Relaxed point defects in MgCdSSe (P3m1)

Each is one defect in a periodic cell, named by the atoms that it adds and removes. Nearby atoms may have rearranged, and its site needn't be the most stable one. Unless it was free, the lattice is the bulk crystal's, which may come from another functional.

S in place of one Mg atom (Cd12Mg11S13Se12, charge +2), loosely relaxed in r2SCAN:
48
Lattice="8.3877 0 -6.7727 -4.1939 7.264 -6.7727 4.1939 7.264 6.7727" pbc="T T T"
Cd 2.135 6.054 -10.006
Cd 6.292 6.09 -10.032
Cd 4.164 9.657 -10.013
S 6.24 3.651 -9.255
S 0.034 7.302 -9.257
S 6.298 10.847 -9.26
S 4.203 7.262 -9.213
Mg 6.196 3.662 -6.825
Mg 0.06 7.307 -6.82
Mg 4.194 7.258 -6.751
Mg 6.307 10.796 -6.828
Se 8.352 2.42 -5.98
Se -2.047 6.03 -5.965
Se 6.272 13.298 -5.983
Se 4.168 2.43 -5.944
Se 2.08 6.043 -5.938
Se 6.3 6.043 -5.94
Se 0.018 9.681 -5.942
Se 4.194 9.694 -5.938
Se 8.384 9.655 -5.942
Cd 4.216 2.466 -3.309
Cd 0.01 2.67 -3.287
Cd 10.273 5.953 -3.277
Cd 2.122 6.081 -3.294
Cd 6.261 6.064 -3.299
Cd 0.023 9.645 -3.307
Cd 4.201 9.657 -3.293
Cd 8.34 9.69 -3.309
Cd 2.285 13.186 -3.262
S 6.306 3.651 -2.458
S 0.011 7.244 -2.455
S 6.267 10.907 -2.462
S 2.136 3.655 -2.427
S 4.196 7.265 -2.414
S 8.345 7.291 -2.425
S 2.095 10.845 -2.418
Mg 2.159 3.632 -0.002
Mg 6.297 3.629 -0.009
Mg 0.001 7.24 -0.01
Mg 4.184 7.241 0.021
Mg 8.303 7.309 -0.002
Mg 2.092 10.811 0.011
Mg 6.27 10.898 -0.012
Se 2.091 6.031 0.889
Se 6.271 6.041 0.903
Se 4.203 9.651 0.888
S 4.164 7.269 4.631
S 4.156 7.252 6.682

S in place of one Mg atom (Cd12Mg11S13Se12, charge +4), loosely relaxed in r2SCAN:
48
Lattice="8.3877 0 -6.7727 -4.1939 7.264 -6.7727 4.1939 7.264 6.7727" pbc="T T T"
Cd 2.121 6.06 -9.668
Cd 6.281 6.101 -9.697
Cd 4.186 9.676 -9.733
S 6.261 3.622 -9.257
S 6.34 10.892 -9.257
S -0.011 7.324 -9.246
S 4.194 7.284 -9.056
Mg 6.173 3.599 -6.835
Mg 0.011 7.351 -6.82
Mg 6.366 10.816 -6.835
Mg 4.184 7.263 -6.595
Se 4.155 2.417 -5.955
Se 8.388 9.642 -5.954
Se 0.024 9.699 -5.961
Se 8.362 2.151 -5.872
Se 1.998 6.023 -5.947
Se 6.347 5.973 -5.944
Se -2.352 6.195 -5.874
Se 4.234 9.77 -5.939
Se 6.565 13.447 -5.878
Cd 0.036 2.839 -3.422
Cd 10.117 5.878 -3.443
Cd 2.445 13.092 -3.427
Cd 4.226 2.473 -3.341
Cd 2.138 6.074 -3.299
Cd 6.278 6.094 -3.297
Cd 0.027 9.666 -3.349
Cd 4.193 9.653 -3.295
Cd 8.356 9.7 -3.34
S 2.146 3.645 -2.457
S 6.291 3.674 -2.487
S 0.038 7.275 -2.491
S 4.203 7.267 -2.452
S 8.382 7.309 -2.457
S 2.088 10.862 -2.453
S 6.279 10.876 -2.482
Mg 2.168 3.581 -0.056
Mg 8.382 7.339 -0.057
Mg 2.025 10.815 -0.056
Mg 6.301 3.639 -0.04
Mg 0.011 7.243 -0.045
Mg 4.194 7.24 -0.018
Mg 6.259 10.87 -0.036
Se 2.092 5.986 0.794
Se 6.344 6.07 0.804
Se 4.139 9.685 0.814
S 4.219 7.28 4.813
S 4.196 7.265 6.757

S in place of one Mg atom (Cd12Mg11S13Se12, charge -2), relaxed in r2SCAN:
48
Lattice="8.3877 0 -6.7727 -4.1939 7.264 -6.7727 4.1939 7.264 6.7727" pbc="T T T"
Cd 6.252 5.99 -10.195
Cd 4.357 9.474 -10.081
S 6.227 3.555 -9.33
S 4.137 7.098 -9.172
S 0 7.186 -9.202
S 6.333 10.858 -9.228
Mg 5.908 3.75 -6.956
Mg 4.045 7.316 -6.777
Mg 2.149 10.893 -6.788
Mg 6.339 10.95 -6.774
Mg -0.075 7.179 -6.735
Se -2.159 6.006 -5.996
Se 6.136 6.173 -5.963
Se 8.38 9.566 -5.999
Se 6.401 13.332 -6.004
Se 4.082 2.325 -5.933
Se 2.057 5.988 -5.885
Se 0.142 9.626 -5.927
Se 4.236 9.706 -5.938
Se 8.039 3.649 -5.726
Cd 8.338 9.575 -3.36
Cd 6.23 13.248 -3.443
Cd 6.318 5.896 -3.318
Cd 0.025 9.618 -3.272
Cd 4.195 9.632 -3.286
Cd 4.208 2.346 -3.241
Cd 2.089 5.955 -3.211
Cd 2.015 13.33 -3.25
S -0.03 7.173 -2.453
S 4.228 7.193 -2.481
S 8.392 7.161 -2.503
S 6.293 10.838 -2.452
S 2.12 10.852 -2.453
S 2.093 3.533 -2.391
S 6.347 3.496 -2.445
Mg 0.019 7.105 -0.007
Mg 8.488 7.145 -0.032
Mg 4.276 7.267 -0.03
Mg 2.073 10.889 0.011
Mg 6.223 10.852 -0.007
Mg 2.099 3.444 0.094
Se 2.233 6.019 0.757
Se 6.34 6.033 0.829
Se 4.162 9.657 0.855
S 0.692 1.59 0.97
Cd 2.195 6.037 3.422
Cd 4.191 9.522 3.55
S 4.175 7.196 4.392

S in place of one Mg atom (Cd12Mg11S13Se12, charge -4), relaxed in r2SCAN:
48
Lattice="8.3877 0 -6.7727 -4.1939 7.264 -6.7727 4.1939 7.264 6.7727" pbc="T T T"
Cd 6.18 6.05 -10.305
Cd 4.231 9.603 -9.614
S 6.198 3.758 -9.281
S -0.063 7.209 -9.14
S 4.112 7.177 -9.14
S 6.397 10.829 -8.863
Mg 8.275 7.217 -6.887
Mg 6.696 3.42 -6.81
Mg 2.197 3.649 -6.656
Mg -0.085 7.205 -6.66
Mg 4.101 7.256 -6.714
Mg 1.995 10.859 -6.604
Mg 6.341 10.926 -6.477
Se -2.237 6.066 -6.102
Se 4.376 2.386 -5.997
Se 6.169 6.044 -6.011
Se 8.44 9.576 -5.864
Se -0.164 9.688 -5.882
Se 2.061 6.076 -5.779
Se 4.159 9.659 -5.811
Se 6.492 13.324 -5.841
Se 8.536 3.812 -4.893
Cd 10.179 5.63 -3.754
Cd 4.246 2.337 -3.343
Cd 6.402 5.896 -3.343
Cd 2.085 13.221 -3.294
Cd 6.181 13.275 -3.306
Cd 8.421 9.645 -3.203
Cd -0.069 9.676 -3.224
Cd 4.247 9.56 -3.125
Cd 2.209 6.069 -2.939
S 2.169 3.555 -2.668
S -0.109 7.228 -2.57
S 8.473 7.199 -2.503
S 2.116 10.798 -2.42
S 6.311 10.879 -2.354
S 4.415 7.21 -2.293
S 6.181 3.555 -2.228
S -0.077 1.7 -0.616
Mg 1.705 3.305 -0.177
Mg 8.686 7.19 -0.06
Mg 2.129 10.907 0.059
Se 2.075 6.009 0.164
Mg 4.287 7.215 0.469
Se 6.581 6.01 0.779
Se 4.254 9.77 0.871
S 4.002 6.891 3.037
Cd 4.092 9.439 3.691

S in place of one Mg atom (Cd12Mg11S13Se12, charge +1, atomic moments summing to 0.6 μB), relaxed in r2SCAN:
48
Lattice="8.3877 0 -6.7727 -4.1939 7.264 -6.7727 4.1939 7.264 6.7727" pbc="T T T"
Cd 6.309 6.07 -10.09
Cd 2.137 6.05 -10.022
Cd 4.192 9.652 -10.032
S 6.262 3.646 -9.219
S 0.037 7.281 -9.228
S 4.213 7.255 -9.216
S 6.312 10.858 -9.246
Mg 2.103 3.626 -6.767
Mg 6.254 3.667 -6.785
Mg 0.013 7.255 -6.772
Mg 4.188 7.254 -6.765
Mg 6.317 10.771 -6.812
Mg 2.117 10.895 -6.77
Se 8.413 2.514 -5.954
Se 6.213 13.225 -5.974
Se 4.203 2.413 -5.937
Se -2.069 6.04 -5.944
Se 2.099 6.038 -5.932
Se 6.292 6.063 -5.928
Se 8.411 9.646 -5.926
Se 0.043 9.668 -5.935
Se 4.196 9.675 -5.926
Cd 4.222 2.438 -3.294
Cd -0.006 2.588 -3.29
Cd 10.316 5.978 -3.291
Cd 2.112 6.068 -3.288
Cd 6.268 6.054 -3.289
Cd 0.035 9.65 -3.294
Cd 4.205 9.665 -3.275
Cd 8.37 9.69 -3.287
Cd 2.206 13.237 -3.205
S 2.129 3.635 -2.445
S 6.315 3.638 -2.449
S 0.014 7.245 -2.44
S 4.198 7.258 -2.418
S 8.35 7.279 -2.419
S 2.106 10.855 -2.406
S 6.285 10.898 -2.447
S 12.218 7.43 -0.278
Mg 2.191 3.633 -0.015
Mg 0.009 7.238 0
Mg 4.196 7.252 0.02
Mg 8.313 7.272 0.016
Mg 2.105 10.883 0.041
Se 2.106 6.035 0.867
Se 6.262 6.038 0.922
Se 4.212 9.659 0.869
S 4.133 7.272 4.418

S in place of one Mg atom (Cd12Mg11S13Se12, charge -1, atomic moments summing to 0.6 μB), relaxed in r2SCAN:
48
Lattice="8.3877 0 -6.7727 -4.1939 7.264 -6.7727 4.1939 7.264 6.7727" pbc="T T T"
Cd 6.246 6.052 -10.107
Cd 4.147 9.675 -9.768
S 6.253 3.597 -9.314
S -0.017 7.233 -9.22
S 4.144 7.212 -9.204
S 6.289 10.899 -9.197
Mg 6.049 3.632 -6.927
Mg 0.014 7.245 -6.78
Mg 4.163 7.248 -6.77
Mg 2.161 10.945 -6.716
Mg 6.332 11.005 -6.741
Se -2.021 5.937 -5.956
Se 8.35 9.591 -5.971
Se 4.251 9.68 -5.961
Se 6.433 13.398 -5.995
Se 4.098 2.359 -5.949
Se 2.095 5.999 -5.931
Se 6.239 6 -5.948
S -2.986 8.421 -5.935
Se 0.141 9.667 -5.913
Se 8.146 2.87 -5.649
Cd 6.223 13.296 -3.437
Cd 4.151 2.379 -3.279
Cd 2.061 5.997 -3.272
Cd 6.277 6.032 -3.28
Cd 8.342 9.633 -3.321
Cd -0.044 9.653 -3.27
Cd 4.175 9.68 -3.298
S 2.03 3.568 -2.466
S -0.031 7.224 -2.454
S 4.164 7.244 -2.484
S 8.383 7.214 -2.487
S 2.075 10.89 -2.509
S 6.274 10.887 -2.474
S 6.189 3.646 -2.372
Mg 2.024 10.818 -0.081
Mg 2.131 3.422 -0.026
Mg -0.007 7.157 -0.012
Mg 4.187 7.204 -0.031
Mg 8.486 7.178 -0.015
Mg 6.214 10.852 -0.032
Se 2.11 5.928 0.761
Se 6.32 6.088 0.842
Se 4.121 9.634 0.786
Cd 2.16 6.061 3.431
Cd 6.181 6.118 3.524
Cd 4.155 9.526 3.458
S 4.135 7.232 4.385

S in place of one Mg atom (Cd12Mg11S13Se12, charge -3, atomic moments summing to 0.6 μB), relaxed in r2SCAN:
48
Lattice="8.3877 0 -6.7727 -4.1939 7.264 -6.7727 4.1939 7.264 6.7727" pbc="T T T"
Cd 4.187 9.544 -9.579
S 6.188 3.728 -9.298
S -0.009 7.223 -9.167
S 4.157 7.115 -9.124
S 6.349 10.852 -8.97
Mg 6.564 3.419 -6.846
Mg 8.308 7.186 -6.823
Mg 2.178 3.627 -6.721
Mg -0.07 7.19 -6.697
Mg 4.167 7.229 -6.706
Mg 2.021 10.846 -6.629
Mg 6.329 10.949 -6.548
Se -2.228 6.095 -6.088
Se 4.315 2.352 -6.019
Se 6.211 5.998 -5.938
Se 2.085 6.058 -5.851
Se 8.421 9.589 -5.917
Se -0.109 9.651 -5.885
Se 6.479 13.343 -5.899
Se 4.181 9.647 -5.839
Se 8.466 3.441 -5.066
Cd 10.237 5.687 -3.675
Cd -2.147 6.054 -3.522
Cd 4.263 2.34 -3.366
Cd 6.221 13.259 -3.352
Cd 6.271 5.974 -3.259
Cd 8.405 9.613 -3.263
Cd 2.112 13.265 -3.267
Cd -0.057 9.657 -3.226
Cd -0.053 2.341 -3.104
Cd 2.199 6.098 -3.134
Cd 4.211 9.573 -3.144
S 2.207 3.615 -2.634
S -0.056 7.211 -2.504
S 8.437 7.16 -2.521
S 2.094 10.83 -2.437
S 6.307 10.854 -2.408
S 6.201 3.582 -2.266
S 4.288 7.235 -2.224
S -0.027 1.75 -0.53
Mg 1.862 3.333 -0.188
Mg 8.616 7.153 -0.06
Mg 2.105 10.943 0.036
Se 2.076 5.954 0.443
Mg 4.254 7.26 0.618
Se 6.511 5.999 0.803
Se 4.23 9.814 0.862
S 4.054 7.059 3.251

S in place of one Cd atom (Cd11Mg12S13Se12, charge +4), loosely relaxed in r2SCAN:
48
Lattice="8.3877 0 -6.7727 -4.1939 7.264 -6.7727 4.1939 7.264 6.7727" pbc="T T T"
S 4.162 9.676 -9.937
S 4.124 7.728 -9.409
S 5.842 10.628 -9.422
S -0.071 7.193 -9.203
S 6.321 3.598 -9.079
Mg 0.007 7.173 -6.77
Mg 2.064 3.64 -6.739
Mg 4.136 7.349 -6.715
Mg 6.203 10.789 -6.732
Mg 2.188 10.866 -6.726
Mg 6.167 3.67 -6.644
Mg 8.389 14.391 -6.619
Se 6.275 6.117 -6.069
Se 0.061 9.632 -6.054
Se 6.207 13.258 -6.093
Se 8.349 9.711 -5.963
Se 4.142 2.405 -5.877
Se -2.079 6.011 -5.871
Se 2.124 6.048 -5.937
Se 4.177 9.672 -5.8
Se 8.354 2.399 -5.577
Cd 6.325 6.478 -3.514
Cd 0.434 9.435 -3.514
Cd 5.903 13.135 -3.536
Cd 3.863 2.226 -3.324
Cd -1.722 5.851 -3.33
Cd 2.193 5.999 -3.295
Cd 10.513 6.566 -3.329
Cd 8.404 9.81 -3.323
Cd 2.009 13.282 -3.309
Cd 0.043 2.462 -3.249
Cd 4.229 9.7 -3.122
S 6.681 3.427 -2.638
S 0.112 7.242 -2.415
S 4.228 7.24 -2.413
S 8.36 7.39 -2.432
S 2.086 10.908 -2.405
S 6.334 10.961 -2.413
S 2.096 3.65 -2.271
Mg 0.051 7.302 0.016
Mg 4.205 7.267 0.033
Mg 8.296 7.283 -0.001
Mg 2.095 10.857 0.041
Mg 2.179 3.682 0.176
Se 6.262 6.001 0.82
Se 2.103 6.08 0.915
Se 4.191 9.673 0.898
S 4.25 7.336 4.491

S in place of one Cd atom (Cd11Mg12S13Se12, charge +2), loosely relaxed in r2SCAN:
48
Lattice="8.3877 0 -6.7727 -4.1939 7.264 -6.7727 4.1939 7.264 6.7727" pbc="T T T"
S 4.174 9.671 -9.881
S 6.273 3.702 -9.26
S -0.036 7.25 -9.189
S 4.166 7.644 -9.191
S 6.113 10.79 -9.146
Mg 6.279 3.634 -6.827
Mg 8.391 7.254 -6.756
Mg 2.089 3.64 -6.732
Mg -0.015 7.267 -6.74
Mg 4.175 7.343 -6.616
Mg 2.16 10.843 -6.617
Mg 6.27 10.876 -6.633
Se 8.361 2.415 -6.068
Se 4.208 2.421 -5.964
Se 6.267 6.044 -5.974
Se -2.128 6.068 -5.957
Se 2.094 6.071 -5.946
Se -0.005 9.696 -5.947
Se 8.381 9.668 -5.936
Se 6.304 13.327 -5.944
Se 4.219 9.697 -5.754
Cd 4.093 2.302 -3.378
Cd -1.978 6.072 -3.366
Cd 6.343 6.211 -3.365
Cd -0.002 2.429 -3.27
Cd 2.117 6.06 -3.295
Cd 10.442 6.067 -3.332
Cd 0.022 9.645 -3.309
Cd 8.395 9.71 -3.297
Cd 2.064 13.288 -3.304
Cd 6.137 13.284 -3.344
Cd 4.2 9.684 -3.09
S 2.148 3.632 -2.476
S 6.623 3.41 -2.438
S 4.228 7.205 -2.408
S 0.02 7.274 -2.431
S 8.408 7.282 -2.436
S 2.044 10.893 -2.413
S 6.334 10.949 -2.408
Mg 2.091 3.619 -0.032
Mg 4.193 7.241 0.048
Mg 8.387 7.256 0.009
Mg 2.088 10.887 0.038
Se 2.084 6.017 0.827
Se 6.307 6.023 0.815
Se 4.192 9.675 0.842
S 4.156 7.23 4.277
Mg 4.183 7.265 6.711

S in place of one Cd atom (Cd11Mg12S13Se12, charge +3, atomic moments summing to 0.6 μB), loosely relaxed in r2SCAN:
48
Lattice="8.3877 0 -6.7727 -4.1939 7.264 -6.7727 4.1939 7.264 6.7727" pbc="T T T"
S 4.154 9.67 -9.84
S 6.297 3.664 -9.23
S -0.04 7.235 -9.203
S 4.136 7.669 -9.206
S 5.842 10.638 -9.222
Mg 6.2 3.666 -6.801
Mg -0.002 7.227 -6.767
Mg 8.374 14.418 -6.782
Mg 2.09 3.637 -6.722
Mg 8.393 7.272 -6.749
Mg 4.16 7.338 -6.621
Mg 6.185 10.811 -6.635
Mg 2.167 10.858 -6.632
Se 8.369 2.402 -6.148
Se 6.272 6.064 -5.985
Se 0.015 9.666 -5.983
Se 8.345 9.686 -5.959
Se 6.261 13.274 -5.994
Se 4.192 2.413 -5.923
Se -2.106 6.048 -5.93
Se 2.097 6.058 -5.936
Se 4.166 9.668 -5.715
Cd -1.895 6.007 -3.358
Cd 6.332 6.262 -3.391
Cd 10.45 6.372 -3.374
Cd 0.278 9.506 -3.416
Cd 6.113 13.278 -3.389
Cd 4.121 2.304 -3.334
Cd 0.044 2.456 -3.284
Cd 2.158 6.037 -3.298
Cd 8.38 9.756 -3.319
Cd 2.069 13.294 -3.32
Cd 4.227 9.708 -3.054
S 6.612 3.43 -2.436
S 2.169 3.633 -2.429
S 0.054 7.242 -2.415
S 4.231 7.223 -2.405
S 8.37 7.336 -2.421
S 2.059 10.918 -2.393
S 6.348 10.979 -2.397
Mg 2.158 3.661 0.003
Mg 4.203 7.255 0.04
Mg 8.36 7.266 0.023
Mg 2.078 10.874 0.055
Se 2.089 6.044 0.844
Se 6.289 6.023 0.818
Se 4.188 9.677 0.848
S 4.201 7.274 4.334

S in place of one Cd atom (Cd11Mg12S13Se12, charge +1, atomic moments summing to 0.6 μB), relaxed in r2SCAN:
48
Lattice="8.3877 0 -6.7727 -4.1939 7.264 -6.7727 4.1939 7.264 6.7727" pbc="T T T"
S 3.855 9.464 -9.803
S 6.271 3.719 -9.227
S -0.087 7.213 -9.189
S 3.942 7.464 -9.16
S 6.403 10.968 -9.203
Mg 6.293 3.611 -6.787
Mg 6.372 10.933 -6.804
Mg 2.099 3.642 -6.743
Mg -0.03 7.259 -6.743
Mg 4.155 7.334 -6.62
Mg 2.167 10.815 -6.637
Se 4.195 2.403 -5.959
Se 8.394 2.442 -6.014
Se 6.267 6.044 -5.979
Se -2.144 6.062 -5.937
Se 2.078 6.063 -5.914
Se 0.024 9.673 -5.931
Se 4.302 9.725 -5.856
Se 8.411 9.676 -5.923
Se 6.299 13.345 -5.945
Cd 4.055 2.287 -3.353
Cd 6.36 6.231 -3.375
Cd 6.104 13.261 -3.352
Cd 0.006 2.48 -3.255
Cd -1.989 6.087 -3.341
Cd 2.096 6.071 -3.261
Cd 0.023 9.741 -3.27
Cd 8.414 9.704 -3.294
Cd 2.029 13.27 -3.308
Cd 4.253 9.683 -3.199
S 8.435 7.271 -2.457
S 6.372 3.276 -2.413
S 2.141 3.656 -2.431
S 4.24 7.22 -2.436
S 0.007 7.306 -2.435
S 2.151 10.882 -2.428
S 6.347 10.926 -2.412
Mg -0.015 0.038 -0.041
Mg 2.127 3.643 0.029
Mg 8.382 7.242 -0.014
Mg 0.01 7.27 0.009
Mg 4.204 7.262 0.024
Mg 2.11 10.885 0.016
Se 6.297 6.008 0.798
Se 2.102 6.066 0.818
Se 4.21 9.687 0.856
Cd 2.149 6.043 3.465
S 4.205 7.316 4.296

Se in place of one Mg atom (Cd12Mg11S12Se13, charge -2), loosely relaxed in r2SCAN:
48
Lattice="8.3877 0 -6.7727 -4.1939 7.264 -6.7727 4.1939 7.264 6.7727" pbc="T T T"
Cd 4.197 9.578 -9.579
S 6.248 3.673 -9.316
S 4.182 7.131 -9.153
S 0.008 7.249 -9.185
S 6.337 10.901 -9.054
Mg 6.435 3.423 -6.88
Mg 8.381 7.151 -6.773
Mg -0.091 7.175 -6.73
Mg 4.173 7.207 -6.733
Mg 2.012 10.868 -6.64
Mg 6.325 10.925 -6.617
Se 4.252 2.345 -5.989
Se -2.178 6.007 -6.03
Se 6.239 5.975 -5.984
Se 2.071 6.016 -5.936
Se -0.079 9.618 -5.882
Se 4.17 9.642 -5.919
Se 8.406 9.571 -5.932
Se 6.367 13.3 -5.909
Se 8.406 3.217 -5.234
Cd -2.104 6.051 -3.467
Cd 6.24 13.275 -3.354
Cd -0.006 2.411 -3.271
Cd 4.238 2.374 -3.334
Cd 6.327 5.954 -3.34
Cd 2.118 6.084 -3.282
Cd 8.401 9.619 -3.282
Cd 4.204 9.663 -3.251
Cd -0.045 9.664 -3.222
Cd 2.077 13.327 -3.22
S 2.163 3.654 -2.57
S -0.019 7.221 -2.453
S 4.254 7.235 -2.468
S 8.399 7.183 -2.469
S 2.1 10.854 -2.453
S 6.309 10.852 -2.436
S 6.215 3.614 -2.291
Se -0.007 1.543 -0.328
Mg 1.972 3.42 -0.124
Mg 8.489 7.135 0.007
Mg 4.24 7.244 -0.007
Mg 6.334 10.849 0.011
Mg 2.103 10.888 0.024
Se 2.161 5.979 0.706
Se 4.221 9.663 0.8
Se 6.324 6.036 0.867
Cd 2.103 5.973 3.382
S 4.147 7.221 4.162

Se in place of one Mg atom (Cd12Mg11S12Se13, charge +1, atomic moments summing to 0.6 μB), relaxed in r2SCAN:
48
Lattice="8.3877 0 -6.7727 -4.1939 7.264 -6.7727 4.1939 7.264 6.7727" pbc="T T T"
Cd 6.317 6.059 -10.061
Cd 2.134 6.046 -9.89
Cd 4.214 9.675 -9.899
S 6.301 3.636 -9.212
S 0.023 7.283 -9.202
S 4.235 7.255 -9.173
S 6.333 10.906 -9.211
Mg 2.11 3.619 -6.756
Mg 6.249 3.674 -6.78
Mg 0 7.259 -6.755
Mg 6.331 10.811 -6.778
Mg 2.109 10.892 -6.759
Mg 4.197 7.26 -6.721
Se 4.21 2.41 -5.928
Se 8.403 2.531 -5.855
Se 2.092 6.038 -5.929
Se -2.107 6.053 -5.932
Se 6.302 6.061 -5.911
Se 0.029 9.669 -5.924
Se 4.206 9.692 -5.922
Se 8.416 9.654 -5.919
Se 6.182 13.237 -5.833
Cd 4.22 2.43 -3.284
Cd 0.008 2.522 -3.329
Cd 10.418 6.026 -3.323
Cd 2.117 6.063 -3.277
Cd 6.304 6.062 -3.267
Cd 0.029 9.669 -3.281
Cd 4.212 9.671 -3.267
Cd 8.404 9.682 -3.274
Cd 2.208 13.252 -3.267
S 2.118 3.626 -2.456
S 6.304 3.642 -2.433
S 0.018 7.257 -2.447
S 4.21 7.257 -2.436
S 8.404 7.266 -2.422
S 2.115 10.872 -2.431
S 6.31 10.872 -2.43
Se 12.152 7.505 -0.2
Mg 2.188 3.624 -0.033
Mg 0.003 7.248 -0.007
Mg 4.183 7.256 0.003
Mg 8.325 7.272 0.008
Mg 2.092 10.892 0.008
Se 2.093 6.023 0.827
Se 4.196 9.677 0.825
Se 6.265 6.043 0.868
S 4.22 7.267 4.22

Se in place of one Mg atom (Cd12Mg11S12Se13, charge -1, atomic moments summing to 0.6 μB), relaxed in r2SCAN:
48
Lattice="8.3877 0 -6.7727 -4.1939 7.264 -6.7727 4.1939 7.264 6.7727" pbc="T T T"
Cd 6.277 6.035 -10.085
Cd 4.181 9.599 -9.743
S 6.32 3.616 -9.184
S 0.012 7.242 -9.178
S 4.171 7.164 -9.138
S 6.299 10.865 -9.1
Mg 6.259 3.621 -6.736
Mg -0.088 7.222 -6.73
Mg 4.151 7.225 -6.712
Mg 8.382 7.209 -6.747
Mg 2.059 10.864 -6.71
Mg 6.285 10.918 -6.641
Se 4.183 2.36 -5.945
Se 2.049 6.03 -5.915
Se -2.181 6.07 -5.92
Se 6.252 6.054 -5.89
Se -0.027 9.649 -5.887
Se 4.165 9.647 -5.898
Se 8.39 9.624 -5.901
Se 6.337 13.287 -5.901
Se 8.379 2.848 -5.566
Cd 0.026 2.447 -3.331
Cd 4.193 2.371 -3.296
Cd 10.452 5.949 -3.334
Cd 2.101 6.096 -3.269
Cd 8.424 9.65 -3.252
Cd 2.199 13.266 -3.348
Cd 6.254 13.264 -3.342
Cd 6.308 6.018 -3.237
Cd -0.027 9.673 -3.231
Cd 4.212 9.668 -3.237
S 2.127 3.666 -2.514
S 6.237 3.605 -2.372
S -0.02 7.244 -2.421
S 8.418 7.22 -2.447
S 4.213 7.252 -2.419
S 2.099 10.873 -2.445
S 6.318 10.856 -2.421
Se 0.312 0.991 -0.541
Mg 2.073 3.515 -0.076
Mg 8.489 7.164 0.015
Mg 4.192 7.266 0.04
Mg 2.036 10.944 0.01
Mg 6.29 10.874 0.017
Se 2.115 5.994 0.775
Se 6.318 6.039 0.781
Se 4.155 9.715 0.783
S 4.228 7.191 3.955

Mg in place of one S atom (Cd12Mg13S11Se12, charge +2), loosely relaxed in r2SCAN:
48
Lattice="8.3877 0 -6.7727 -4.1939 7.264 -6.7727 4.1939 7.264 6.7727" pbc="T T T"
Cd 6.197 6.083 -10.172
Cd 2.333 6.287 -10.126
Cd 4.188 9.269 -10.099
S 6.284 3.704 -9.253
S 0.089 7.24 -9.279
S 6.172 10.792 -9.287
Mg 4.192 7.288 -7.742
Mg 6.267 3.6 -6.801
Mg -0.001 7.307 -6.839
Mg 8.359 7.301 -6.81
Mg 6.319 10.889 -6.845
Se 6.136 6.125 -6.072
Se 4.181 2.41 -5.981
Se 8.356 2.377 -5.964
Se -2.103 6.09 -6.015
Se 2.216 6.147 -6.042
Se 4.208 9.551 -6.039
Se -0.011 9.699 -5.993
Se 8.393 9.697 -5.982
Se 6.318 13.308 -5.985
Mg 4.19 7.28 -4.902
Cd 10.48 5.953 -3.378
Cd -0.05 9.745 -3.352
Cd 4.183 2.396 -3.331
Cd 8.412 9.721 -3.337
Cd 6.479 5.907 -3.185
Cd 1.878 5.967 -3.194
Cd 4.25 9.95 -3.19
S 4.198 7.291 -2.555
S 6.356 3.496 -2.524
S 2.059 3.577 -2.509
S -0.124 7.312 -2.498
S 8.446 7.288 -2.519
S 2.058 10.943 -2.52
S 6.39 11.076 -2.509
Mg 6.273 3.595 -0.072
Mg 8.416 7.26 -0.056
Mg 2.082 10.92 -0.063
Mg 6.331 10.909 -0.058
Mg 2.057 3.596 -0.045
Mg 4.184 7.261 0.002
Se 2.055 6.04 0.727
Se 6.307 6.028 0.717
Se 4.203 9.717 0.724
Cd 6.34 6.103 3.384
Cd 4.131 9.662 3.391
S 4.184 7.229 4.184
Mg 4.177 7.264 6.623

Mg in place of one S atom (Cd12Mg13S11Se12, charge +4), relaxed in r2SCAN:
48
Lattice="8.3877 0 -6.7727 -4.1939 7.264 -6.7727 4.1939 7.264 6.7727" pbc="T T T"
Mg 4.201 7.257 -11.286
S 6.352 3.455 -9.089
S -0.192 7.314 -9.088
S 6.423 11.044 -9.088
Mg 2.119 3.638 -6.687
Mg 8.363 7.273 -6.694
Mg 2.09 10.867 -6.689
Mg 6.265 3.596 -6.633
Mg -0.018 7.297 -6.635
Mg 6.331 10.889 -6.635
Se 4.188 2.403 -5.886
Se -0.014 9.692 -5.888
Se 8.399 9.681 -5.885
Se 2.028 6.036 -5.843
Se 6.331 6 -5.847
Se 4.215 9.752 -5.844
Se 8.403 2.249 -5.734
Se -2.25 6.115 -5.74
Se 6.424 13.411 -5.73
Mg 4.191 7.265 -5.381
Cd 4.114 2.427 -3.288
Cd 8.436 9.622 -3.287
Cd 0.038 9.766 -3.291
Cd 8.434 3.229 -3.201
Cd -1.404 5.611 -3.208
Cd 2.027 5.967 -3.158
Cd 6.41 6.042 -3.164
Cd 4.155 9.797 -3.159
Cd 5.556 12.951 -3.194
S 4.198 7.268 -2.662
S 2.025 3.568 -2.392
S 6.194 3.61 -2.368
S 8.484 7.243 -2.389
S 0.026 7.374 -2.371
S 6.371 10.828 -2.366
S 2.075 10.993 -2.389
Mg 4.191 7.259 -0.12
Mg 2.111 3.58 0.032
Mg 8.414 7.299 0.035
Mg 2.045 10.894 0.034
Se 2.093 6.015 0.709
Se 6.316 6.065 0.716
Se 4.164 9.696 0.713
Cd 6.26 6.022 3.314
Cd 2.077 6.097 3.304
Cd 4.238 9.677 3.31
S 4.19 7.263 4.015
Mg 4.178 7.259 6.304
